Relaxed surfaces of Ge3Sb6IrCo3Te3 (R-3)

Miller indices refer to the conventional cell with roughly a = 12.7 Å, c = 15.6 Å. A slab's termination, or an adsorbate's site, needn't be the most stable one. Unless it was free, the lattice is the bulk crystal's, which may come from another functional.

A (10-11) slab (12 Co, 12 Ge, 4 Ir, 24 Sb and 12 Te atoms), relaxed in r2SCAN with the first 32 atoms held:
64
Lattice="8.9823 0 0 0.004 8.9823 0 0 0 31.0418" pbc="T T F"
Sb 1.451 3.002 11.72
Sb 7.571 3.032 11.685
Sb 1.432 5.934 11.744
Sb 7.552 5.964 11.709
Te 4.491 5.789 13.135
Sb 5.955 8.944 13.135
Sb 3.023 8.968 13.156
Ge 4.438 3.035 13.378
Co 2.309 2.267 13.977
Ir 6.672 2.311 14.035
Co 2.288 6.71 14.013
Co 6.731 6.674 13.99
Sb 0.007 7.532 14.724
Sb 0.039 1.412 14.754
Ge 7.33 4.545 14.759
Te 1.432 4.471 14.899
Ge 3.057 7.308 16.142
Te 3.196 1.411 16.217
Te 5.811 7.551 16.194
Ge 5.949 1.654 16.269
Te 7.574 4.492 17.512
Sb 0.017 1.431 17.687
Ge 1.677 4.417 17.652
Sb 8.967 7.551 17.657
Co 2.275 2.288 18.421
Co 6.718 2.252 18.398
Ir 2.334 6.651 18.376
Co 6.697 6.695 18.434
Ge 4.568 5.927 19.032
Sb 3.051 0.018 19.276
Te 4.515 3.174 19.276
Sb 5.988 8.976 19.255
Te 3.077 1.463 7.148
Te 5.969 7.559 7.122
Ge 3.145 7.528 7.151
Ge 5.689 1.235 7.627
Te 7.684 4.48 8.374
Ge 1.536 4.434 8.898
Sb 0.038 1.358 8.985
Sb 0.008 7.655 8.958
Ir 2.373 6.663 9.327
Co 2.297 2.315 9.44
Co 6.741 2.254 9.411
Co 6.752 6.697 9.431
Ge 4.61 5.935 9.89
Sb 3.079 0.027 10.267
Te 4.55 3.206 10.263
Sb 5.99 8.94 10.273
Sb 7.596 3.015 20.628
Sb 7.577 5.963 20.635
Sb 1.488 3.004 20.68
Sb 1.447 5.892 20.684
Sb 3 0.024 22.227
Te 4.49 5.804 22.189
Sb 5.911 8.956 22.236
Ge 4.438 3.057 22.449
Co 6.8 6.655 22.824
Co 2.238 2.35 22.88
Ir 6.734 2.37 22.924
Co 2.186 6.662 22.858
Sb 8.955 7.605 23.429
Ge 7.492 4.577 23.459
Sb 0.052 1.401 23.588
Te 1.423 4.513 23.911

A (10-11) slab (12 Co, 12 Ge, 4 Ir, 24 Sb and 12 Te atoms), relaxed in r2SCAN:
64
Lattice="8.9823 0 0 0.004 8.9823 0 0 0 32.411" pbc="T T F"
Ge 3.221 7.153 7.065
Te 5.813 7.253 7.077
Te 7.801 4.517 8.466
Sb 0.138 1.474 8.818
Ge 1.495 4.466 9
Sb 0.026 7.705 9
Te 4.59 3.228 9.149
Ir 2.349 6.702 9.303
Co 6.831 6.724 9.415
Co 2.303 2.381 9.535
Co 6.888 2.352 9.454
Ge 4.654 5.939 9.468
Sb 6.058 0.048 10.12
Sb 3.159 0.099 10.121
Sb 7.535 3.081 11.69
Sb 1.45 5.99 11.727
Sb 7.522 5.976 11.7
Sb 1.496 3.025 11.752
Sb 5.971 8.948 13.027
Sb 3.047 8.974 13.054
Te 4.499 5.697 13.256
Ge 4.434 3.085 13.751
Co 2.325 2.261 14.012
Ir 6.667 2.301 14.045
Co 2.288 6.73 14.004
Co 6.749 6.687 13.993
Sb 0.013 7.544 14.715
Sb 0.04 1.411 14.761
Ge 7.369 4.55 14.751
Te 1.408 4.481 14.895
Ge 3.03 7.394 16.122
Te 3.181 1.365 16.246
Te 5.825 7.597 16.165
Ge 5.976 1.569 16.289
Te 7.598 4.481 17.516
Sb 8.966 7.551 17.65
Sb 0.011 1.418 17.696
Ge 1.637 4.413 17.659
Co 6.718 2.232 18.407
Co 2.258 2.275 18.418
Ir 2.339 6.661 18.366
Co 6.682 6.701 18.399
Ge 4.572 5.878 18.66
Te 4.507 3.266 19.155
Sb 3.035 0.014 19.384
Sb 5.964 8.97 19.357
Sb 1.484 2.986 20.711
Sb 7.556 2.972 20.684
Sb 1.471 5.882 20.721
Sb 7.511 5.937 20.659
Sb 2.949 8.914 22.291
Sb 5.847 8.863 22.29
Ge 4.352 3.023 22.943
Co 6.703 6.582 22.876
Co 2.176 2.238 22.996
Co 2.118 6.61 22.957
Ir 6.657 2.26 23.108
Te 4.416 5.735 23.262
Sb 8.98 1.258 23.411
Ge 7.511 4.496 23.411
Sb 8.868 7.488 23.593
Te 1.206 4.445 23.945
Te 3.193 1.709 25.334
Ge 5.785 1.809 25.346

A (3-1-24) slab (24 Co, 24 Ge, 8 Ir, 48 Sb and 24 Te atoms), relaxed in r2SCAN:
128
Lattice="8.9823 0 0 -0.008 28.4083 0 0 0 27.9842" pbc="T T F"
Te 4.441 28.365 7.32
Co 2.378 0.091 8.542
Co 6.524 0.11 8.554
Te 7.538 10.004 9.147
Sb 3.011 24.059 9.129
Sb 5.996 24.134 9.089
Sb 8.924 0.417 9.244
Sb 8.953 19.595 9.172
Ge 4.372 5.188 9.594
Ge 5.868 1.939 9.697
Sb 7.556 6.59 9.745
Sb 1.407 16.166 9.688
Sb 7.472 16.236 9.668
Te 5.706 20.902 9.719
Ir 6.577 4.246 9.828
Te 4.44 7.993 9.847
Ge 1.15 10.01 9.819
Te 3.139 1.928 9.94
Sb 1.358 6.466 9.911
Ir 2.266 18.627 9.945
Co 6.724 18.609 9.928
Co 2.308 4.274 9.952
Te 1.498 12.629 10.021
Ge 7.537 12.765 10.003
Sb 0.003 3.227 10.087
Ge 3.089 20.849 10.202
Sb 3.052 26.798 10.174
Sb 5.931 26.821 10.212
Ge 4.556 18.028 10.322
Sb 8.957 22.208 10.298
Co 2.226 8.49 11.11
Co 6.679 8.541 11.105
Co 2.292 22.725 11.181
Co 6.701 22.74 11.174
Sb 8.934 28.025 11.99
Ge 5.905 10.461 12.076
Ge 4.416 13.487 12.123
Sb 8.912 8.915 12.209
Ge 1.52 18.458 12.185
Te 7.616 18.65 12.164
Sb 2.992 4.352 12.279
Sb 5.943 4.363 12.274
Ir 6.659 12.733 12.329
Te 4.476 23.306 12.273
Sb 1.414 15.176 12.435
Sb 7.544 15.219 12.388
Te 5.782 0.98 12.543
Te 3.217 10.359 12.545
Co 2.295 12.771 12.451
Sb 1.401 24.597 12.632
Sb 7.528 24.654 12.572
Co 6.661 27.006 12.623
Te 4.492 16.622 12.704
Ir 2.301 27.039 12.687
Ge 3.018 0.965 12.77
Sb 8.972 2.426 12.906
Ge 7.26 21.294 12.942
Sb 0.017 11.764 12.969
Te 1.426 21.108 13.004
Sb 3.029 7.089 13.093
Sb 5.948 7.109 13.062
Ge 4.536 26.161 13.191
Co 2.236 17.067 13.913
Co 6.711 17.083 13.927
Co 2.252 2.794 14.057
Co 6.726 2.81 14.071
Ge 4.419 22.124 14.793
Sb 3.014 12.768 14.923
Sb 5.933 12.788 14.891
Sb 8.945 8.113 15.016
Ge 1.694 26.991 15.042
Te 7.528 27.177 14.98
Sb 8.972 17.451 15.079
Ge 5.944 18.912 15.214
Te 4.471 3.254 15.28
Ir 6.654 21.246 15.297
Te 5.746 9.518 15.439
Te 3.181 18.897 15.442
Co 2.294 21.279 15.362
Sb 1.426 23.631 15.413
Sb 7.553 23.688 15.352
Sb 7.548 4.7 15.549
Co 6.668 7.106 15.533
Sb 1.419 4.657 15.596
Ir 2.303 7.144 15.655
Sb 3.019 15.514 15.71
Sb 5.97 15.525 15.705
Te 4.478 24.979 15.712
Te 1.346 1.226 15.82
Ge 7.442 1.419 15.799
Sb 0.05 10.961 15.776
Ge 4.547 6.389 15.861
Ge 3.058 9.416 15.908
Sb 0.02 20.26 15.994
Co 2.254 25.545 16.81
Co 6.662 25.56 16.804
Co 2.283 11.336 16.879
Co 6.737 11.387 16.874
Ge 4.406 1.849 17.663
Sb -0.002 26.077 17.686
Sb 3.023 21.464 17.772
Sb 5.902 21.487 17.81
Ge 5.865 27.436 17.782
Sb 8.959 16.65 17.897
Ir 6.696 1.249 18.04
Ge 1.425 7.112 17.981
Te 7.464 7.248 17.964
Co 6.654 15.603 18.032
Te 5.823 17.949 18.045
Co 2.239 1.268 18.056
Te 4.522 11.884 18.137
Sb 7.604 13.411 18.073
Ge 7.813 9.867 18.165
Sb 1.406 13.287 18.239
Ir 2.385 15.631 18.156
Sb 1.49 3.641 18.316
Sb 7.555 3.711 18.296
Ge 3.095 17.937 18.287
Te 3.248 27.383 18.265
Ge 4.59 14.689 18.39
Sb 0.038 19.46 18.741
Sb 0.01 0.282 18.812
Te 1.425 9.872 18.838
Sb 2.958 24.151 18.895
Sb 5.944 24.226 18.855
Co 2.438 19.767 19.43
Co 6.584 19.786 19.442
Te 4.513 19.92 20.664

A (11-20) slab (12 Co, 12 Ge, 4 Ir, 24 Sb and 12 Te atoms), relaxed in r2SCAN with the first 22 atoms held:
64
Lattice="8.9823 0 0 -0.008 12.7 0 0 0 26.1265" pbc="T T F"
Te 4.499 5.103 11.4
Co 2.259 6.334 11.422
Co 6.702 6.376 11.431
Co 6.719 0.016 11.541
Sb 0.001 7.459 11.51
Sb 8.97 11.591 11.453
Co 2.268 12.675 11.531
Te 4.479 1.247 11.563
Sb 1.439 4.218 12.533
Sb 7.559 4.222 12.487
Te 5.791 10.537 12.478
Ge 3.037 10.746 12.614
Sb 8.947 9.504 13.513
Ge 7.318 0.978 13.59
Sb 3.035 7.334 13.632
Sb 5.968 7.365 13.635
Te 1.42 0.931 13.742
Ge 4.426 3.021 13.682
Co 2.297 3.141 14.648
Ir 6.66 3.069 14.658
Ir 2.314 9.631 14.658
Co 6.677 9.559 14.667
Sb 2.98 1.088 7.146
Sb 5.9 1.148 7.179
Te 1.63 7.328 7.336
Ge 7.72 7.537 7.255
Sb 8.819 3.509 7.493
Ge 4.427 9.332 7.775
Ir 2.182 3.27 8.422
Ir 6.653 9.379 8.427
Co 6.654 3.12 8.454
Co 2.366 9.429 8.483
Te 7.031 5.563 8.962
Ge 4.489 3.194 9.23
Sb 2.984 11.767 9.244
Sb 5.95 11.81 9.231
Ge 1.928 5.478 9.333
Sb 0.056 9.569 9.427
Sb 1.388 2.103 10.518
Sb 7.528 2.107 10.452
Ge 5.948 8.365 10.462
Te 3.183 8.541 10.606
Te 7.602 11.736 15.549
Sb 3.025 5.31 15.61
Sb 5.92 5.348 15.639
Ge 4.544 9.709 15.708
Ge 1.56 11.694 15.708
Sb 0.025 3.27 15.907
Ge 5.97 2.01 16.743
Te 3.186 2.174 16.837
Sb 7.507 8.521 16.824
Sb 1.436 8.582 16.929
Co 2.189 0.026 17.6
Co 6.756 0.001 17.588
Sb 0.019 5.589 17.629
Te 4.482 11.71 17.573
Co 6.632 6.335 17.729
Co 2.333 6.368 17.687
Sb 8.955 1.056 17.9
Te 4.483 7.653 17.993
Ge 3.282 4.449 18.426
Te 5.908 4.178 18.801
Sb 7.505 10.641 18.85
Sb 1.405 10.735 18.89

A (21-31) slab (18 Co, 18 Ge, 6 Ir, 36 Sb and 18 Te atoms), relaxed in r2SCAN with the first 39 atoms held:
96
Lattice="8.9823 0 0 -0.012 20.0814 0 0 0 27.047" pbc="T T F"
Ge 7.314 3.27 11.178
Sb 1.435 6.678 11.2
Sb 7.555 6.696 11.158
Te 1.416 3.177 11.307
Sb -0.003 10.076 11.255
Ge 4.422 5.179 11.911
Ge 4.54 18.911 11.852
Te 7.558 0.831 12.456
Sb 8.966 14.014 12.508
Ge 1.661 0.738 12.585
Sb 1.408 17.394 12.605
Sb 7.528 17.412 12.563
Ir 6.656 4.916 12.853
Co 2.293 4.987 12.866
Co 2.264 15.017 12.925
Co 6.707 15.054 12.947
Te 5.787 12.69 13.148
Sb 3.031 9.286 13.229
Sb 5.964 9.315 13.241
Ge 3.033 12.845 13.342
Te 4.467 16.214 13.358
Sb 8.943 11.382 13.802
Sb 0.023 4.674 13.979
Ge 5.933 3.211 14.439
Te 4.487 19.924 14.423
Sb 3.003 6.742 14.54
Te 3.18 3.366 14.633
Sb 5.935 6.77 14.552
Co 2.259 1.003 14.833
Co 6.702 1.04 14.855
Ir 2.31 11.14 14.928
Co 6.673 11.069 14.914
Ge 7.306 15.318 15.195
Sb 1.427 18.726 15.218
Sb 7.547 18.744 15.176
Sb 0.001 2.043 15.272
Te 1.408 15.225 15.325
Ge 4.544 10.877 15.869
Ge 4.414 17.227 15.929
Te 1.538 11.267 7.194
Ge 7.841 11.29 7.601
Ge 4.394 13.058 8.291
Te 7.549 8.791 8.404
Sb 0.029 1.974 8.497
Sb 7.568 5.25 8.589
Sb 1.45 5.403 8.6
Ge 1.397 8.809 8.671
Ir 6.623 12.858 8.934
Co 2.343 12.838 8.974
Te 5.726 0.628 9.121
Co 6.763 2.914 9.07
Co 2.258 2.96 9.066
Sb 3.124 17.383 9.072
Sb 6.053 17.435 9.072
Te 4.502 4 9.366
Ge 3.115 0.921 9.579
Sb 8.934 19.548 9.852
Sb 0.058 12.754 9.972
Te 4.478 7.786 10.303
Ge 5.91 11.234 10.546
Sb 2.987 14.834 10.469
Sb 5.939 14.876 10.5
Te 3.187 11.339 10.722
Co 2.257 9.015 10.847
Co 6.701 9.06 10.836
Co 6.671 19.095 10.908
Ir 2.311 19.161 10.887
Te 7.614 12.839 16.425
Sb 0.023 6.054 16.596
Sb 7.538 9.381 16.606
Ge 1.574 12.76 16.57
Sb 1.438 9.374 16.706
Co 2.344 7.005 16.85
Co 6.657 7.045 16.848
Ir 6.636 16.986 16.888
Co 2.287 17.054 16.874
Te 5.831 4.701 17.09
Ge 3.075 4.819 17.192
Sb 3.036 1.145 17.266
Sb 5.979 1.157 17.278
Te 4.491 8.165 17.446
Sb 8.964 3.382 17.848
Sb 0.019 16.606 17.914
Ge 5.843 15.157 18.197
Te 4.482 12.118 18.349
Co 6.733 13.128 18.645
Ir 2.418 3.147 18.728
Co 6.651 3.052 18.66
Co 2.212 13.158 18.666
Te 3.242 15.455 18.679
Sb 2.892 18.68 18.74
Sb 5.823 18.724 18.734
Sb 1.427 10.839 19.235
Sb 7.536 10.774 19.178
Sb 8.95 14.1 19.242
Ge 4.622 3.103 19.465

A (10-11) slab (24 Co, 24 Ge, 8 Ir, 48 Sb and 24 Te atoms), relaxed in r2SCAN:
128
Lattice="8.9823 0 0 -0.008 17.9646 0 0 0 32.411" pbc="T T F"
Te 7.56 3.021 7.105
Ge 7.513 5.861 7.106
Te 1.473 5.896 7.152
Ge 1.203 3.303 7.681
Te 4.463 1.323 8.369
Te 4.471 10.334 8.527
Sb 7.608 9.033 8.85
Sb 7.577 17.913 8.806
Ge 4.427 7.412 8.88
Sb 1.382 17.868 8.861
Sb 1.352 8.968 9.029
Ge 4.379 16.507 8.985
Ir 6.664 6.631 9.292
Co 2.242 2.212 9.405
Co 6.692 2.217 9.409
Co 2.305 6.702 9.439
Co 6.616 11.18 9.539
Ir 6.573 15.665 9.481
Co 2.324 11.143 9.555
Co 2.307 15.757 9.589
Ge 5.934 4.376 9.832
Ge 5.9 13.375 9.904
Sb 8.946 11.971 10.125
Sb 0.004 14.869 10.109
Sb 0.017 5.889 10.234
Te 3.163 13.439 10.226
Sb 8.926 2.946 10.29
Te 3.209 4.431 10.257
Sb 3.046 1.443 11.692
Sb 5.948 1.455 11.684
Sb 3.014 7.514 11.74
Sb 5.957 7.539 11.716
Sb 3.072 10.391 11.745
Sb 5.958 10.421 11.751
Sb 2.988 16.544 11.778
Sb 5.939 16.547 11.78
Sb 8.936 12.001 13.033
Sb 8.967 14.942 13.041
Te 5.785 4.491 13.137
Sb 8.957 5.97 13.128
Te 5.782 13.47 13.147
Sb 8.946 3.043 13.167
Ge 3.057 4.546 13.435
Ge 3.036 13.527 13.392
Co 6.677 2.248 13.989
Ir 2.311 2.32 14.046
Co 2.251 6.663 13.982
Co 6.71 6.69 14.012
Co 6.677 11.236 14.01
Ir 2.292 11.299 14.042
Co 2.251 15.653 13.984
Co 6.724 15.672 14.01
Sb 7.525 8.977 14.726
Sb 7.531 17.955 14.721
Ge 4.549 1.663 14.756
Sb 1.401 8.946 14.758
Ge 4.538 10.679 14.786
Sb 1.407 17.928 14.763
Te 4.467 7.548 14.889
Te 4.469 16.522 14.909
Ge 7.342 5.93 16.138
Ge 7.34 14.909 16.128
Te 7.561 3.175 16.205
Te 1.378 5.79 16.225
Te 7.576 12.155 16.186
Te 1.393 14.77 16.206
Ge 1.614 3.036 16.283
Ge 1.612 12.015 16.273
Te 4.485 1.423 17.502
Te 4.487 10.397 17.522
Sb 7.547 0.016 17.648
Ge 4.416 7.266 17.625
Sb 1.429 8.967 17.685
Sb 7.553 8.998 17.653
Ge 4.405 16.281 17.655
Sb 1.415 17.955 17.69
Co 2.23 2.272 18.401
Co 6.703 2.292 18.427
Ir 6.663 6.646 18.369
Co 2.277 6.708 18.401
Co 2.245 11.255 18.399
Co 6.704 11.282 18.429
Ir 6.643 15.625 18.365
Co 2.277 15.696 18.422
Ge 5.919 4.417 19.019
Ge 5.897 13.399 18.976
Sb 0.008 14.902 19.244
Te 3.172 4.475 19.264
Sb -0.003 11.974 19.283
Te 3.169 13.454 19.274
Sb 8.97 3.002 19.37
Sb 0.018 5.943 19.378
Sb 3.015 1.398 20.631
Sb 5.966 1.4 20.633
Sb 2.996 7.523 20.66
Sb 5.882 7.554 20.666
Sb 2.997 10.406 20.695
Sb 5.941 10.431 20.671
Sb 3.006 16.489 20.727
Sb 5.908 16.501 20.719
Sb 0.028 14.999 22.121
Te 5.791 4.506 22.185
Sb 8.937 12.055 22.177
Te 5.745 13.514 22.154
Sb 8.95 3.076 22.302
Sb 0.009 5.973 22.286
Ge 3.054 4.57 22.507
Ge 3.02 13.569 22.579
Co 6.648 2.187 22.822
Ir 2.382 2.28 22.93
Co 2.338 6.765 22.872
Co 6.63 6.802 22.856
Co 6.649 11.242 22.972
Co 2.263 15.728 23.002
Co 6.712 15.732 23.006
Ir 2.291 11.313 23.119
Ge 4.575 1.438 23.426
Sb 7.602 8.977 23.382
Ge 4.527 10.532 23.531
Sb 1.377 0.032 23.605
Sb 7.572 0.076 23.55
Sb 1.347 8.912 23.561
Te 4.484 7.611 23.884
Te 4.491 16.621 24.042
Ge 7.752 14.641 24.73
Te 7.481 12.048 25.259
Ge 1.441 12.084 25.305
Te 1.394 14.923 25.306
